Relaxed structures: I41/amd BaCu2O2(001) on F-43m TiPtGe(100)

1 cell of BaCu2O2(001) on 2 of TiPtGe(100), with [010] along [001]; the film is strained by +4.3% and +4.3% in the plane and −3.2% along its normal. The learned potential PET-MAD placed the film on the substrate, for up to three pairs of terminations. DFT then relaxed up to 6 Å on each side of the interface, with the rest of the substrate held and the rest of the film rigid, and the same atoms of each slab alone.

The interface (8 Ba, 16 Cu, 16 Ge, 16 O, 16 Pt and 16 Ti atoms), relaxed in r2SCAN+rVV10:
88
Lattice="4.1981 4.1981 0 -4.1981 4.1981 0 0 0 56" pbc="T T F"
Pt -0.006 6.287 7.238
Ge 0 0.117 8.242
Ge -0.003 4.064 8.238
Ti -1.907 2.098 8.334
Ti 1.903 2.098 8.33
Pt -2.099 4.195 9.805
Pt 2.097 4.194 9.803
Ti 0 0.006 11.247
Ti 0 4.192 11.247
Ge -2.097 6.294 11.275
Ge 2.1 6.293 11.275
Pt 0 2.099 12.736
Pt 0 6.297 12.736
Ge 0 0 14.22
Ti -2.099 2.099 14.22
Ti 2.099 2.099 14.22
Ge 0 4.198 14.22
Pt -2.099 4.198 15.705
Pt 2.099 4.198 15.705
Ti 0 0 17.189
Ge -2.099 2.099 17.189
Ge 2.099 2.099 17.189
Ti 0 4.198 17.189
Pt 0 2.099 18.673
Pt 0 6.297 18.673
Ge 0 0 20.157
Ti -2.099 2.099 20.157
Ti 2.099 2.099 20.157
Ge 0 4.198 20.157
Pt -2.099 4.198 21.642
Pt 2.099 4.198 21.642
Ti 0 0 23.126
Ge -2.099 2.099 23.126
Ge 2.099 2.099 23.126
Ti 0 4.198 23.126
Pt 0 2.099 24.61
Pt 0 6.297 24.61
Ti -2.091 2.103 26.074
Ge -0.014 4.205 26.108
Ti -2.101 6.284 26.081
Ge 0.002 8.392 26.118
Pt 2.102 4.197 27.532
Pt -2.111 4.196 27.605
Ge 2.078 2.132 28.933
Ge 1.93 6.291 28.895
Ti 0.026 4.316 29.201
Ti -0.027 8.123 29.343
Pt -0.148 1.985 30.295
Cu 1.78 5.282 31.011
O 0.134 4.333 31.138
O 0.31 7.881 31.619
Ba -1.596 5.972 31.904
Cu -0.593 0.788 32.645
Cu -2.656 2.836 32.722
O -1.444 1.983 33.84
Ba 0.445 3.89 34.01
O -1.848 6.224 34.37
Cu -2.735 5.03 35.37
Cu -0.654 7.114 35.365
O -3.727 3.902 36.346
Ba -1.629 1.806 36.488
O 0.471 3.904 36.629
Cu 1.521 2.857 37.703
Cu -0.577 4.955 37.701
O -1.627 6.005 38.773
Ba -3.729 3.906 38.915
O -1.633 1.809 39.055
Cu -0.582 2.856 40.128
Cu 1.518 4.953 40.127
O 0.471 3.902 41.201
Ba -1.629 6.004 41.342
O -3.727 3.904 41.483
Cu -0.577 0.757 42.555
Cu -2.677 2.857 42.557
O -1.627 1.807 43.627
Ba 0.469 3.906 43.77
O -1.633 6.007 43.909
Cu -2.657 4.949 45.017
Cu -0.573 7.035 45.022
O -3.709 3.898 46.099
Ba -1.605 1.749 46.211
O 0.634 3.986 46.26
Cu -0.519 5.039 47.235
Cu 1.669 2.853 47.258
O -1.475 6.097 48.352
O -1.811 2.209 48.741
Cu -0.228 3.055 48.662
Ba -3.666 3.806 48.759

The strained slab of I41/amd BaCu2O2(001) alone (8 Ba, 16 Cu and 16 O atoms), relaxed in r2SCAN+rVV10:
40
Lattice="4.1981 4.1981 0 -4.1981 4.1981 0 0 0 30.72" pbc="T T F"
O 0.88 3.724 6.74
Cu 1.773 5.267 6.815
Ba -1.698 6.038 6.766
O -3.576 4.05 7.137
Cu -0.458 0.801 8.238
Cu -2.629 2.971 8.205
O -1.528 1.928 9.216
Ba 0.437 3.902 9.288
O -1.604 6.005 9.399
Cu -2.658 4.942 10.479
Cu -0.546 7.053 10.477
O -3.686 3.876 11.581
Ba -1.587 1.78 11.722
O 0.513 3.879 11.864
Cu 1.562 2.831 12.938
Cu -0.536 4.929 12.936
O -1.585 5.979 14.007
Ba -3.688 3.881 14.15
O -1.592 1.783 14.29
Cu -0.54 2.83 15.363
Cu 1.559 4.928 15.362
O 0.513 3.876 16.435
Ba -1.587 5.979 16.577
O -3.685 3.879 16.718
Cu -0.536 0.731 17.79
Cu -2.636 2.831 17.792
O -1.585 1.781 18.861
Ba 0.51 3.881 19.004
O -1.592 5.981 19.144
Cu -2.616 4.924 20.251
Cu -0.532 7.01 20.257
O -3.668 3.872 21.334
Ba -1.563 1.723 21.446
O 0.675 3.96 21.495
Cu 1.71 2.827 22.492
Cu -0.477 5.013 22.47
O -1.433 6.072 23.587
Cu -0.186 3.03 23.897
O -1.769 2.183 23.975
Ba -3.624 3.78 23.994
